Relaxed crystal structures

Bi2O3 (P31c), relaxed in r2SCANh:
{"group": "P31c", "cell": {"a": 7.793, "c": 6.077}, "sites": [["Bi", "2b", "1/3", "2/3", 0], ["Bi", "6c", 0.1423, 0.3402, 0.4986], ["O", "6c", 0.0819, 0.4903, 0.8025], ["O", "6c", 0.1154, 0.868, 0.1181]]}

Bi2Ti2O7 (P212121), relaxed in r2SCANh:
{"group": "P2_12_12_1", "cell": {"a": 7.362, "b": 7.425, "c": 10.379}, "sites": [["Bi", "4a", 0.0541, 0.0321, 0.2317], ["Bi", "4a", 0.2227, 0.3053, 0.5151], ["Ti", "4a", 0.0079, 0.521, 0.7571], ["Ti", "4a", 0.2406, 0.758, 0.4873], ["O", "4a", 0.0042, 0.2518, 0.678], ["O", "4a", 0.0064, 0.239, 0.0673], ["O", "4a", 0.0103, 0.7836, 0.1235], ["O", "4a", 0.1812, 0.5534, 0.6227], ["O", "4a", 0.1909, 0.451, 0.8834], ["O", "4a", 0.1911, 0.9328, 0.6262], ["O", "4a", 0.2038, 0.0695, 0.8621]]}

Bi2Ti2O7 (Cc), relaxed in r2SCANh:
{"group": "Ia", "cell": {"a": 7.373, "b": 10.171, "c": 7.589, "beta": 90.77}, "sites": [["Bi", "4a", 0.033, 0.7956, 0], ["Bi", "4a", 0.2849, 0.5011, 0.1663], ["Ti", "4a", 0.0244, 0.2381, 0.9676], ["Ti", "4a", 0.2751, 0.4955, 0.7358], ["O", "4a", 0.0395, 0.8679, 0.6653], ["O", "4a", 0.0223, 0.3296, 0.2489], ["O", "4a", 0.026, 0.9312, 0.2228], ["O", "4a", 0.2118, 0.3808, 0.9322], ["O", "4a", 0.8436, 0.3825, 0.9327], ["O", "4a", 0.2202, 0.3661, 0.5629], ["O", "4a", 0.8245, 0.3671, 0.5573]]}
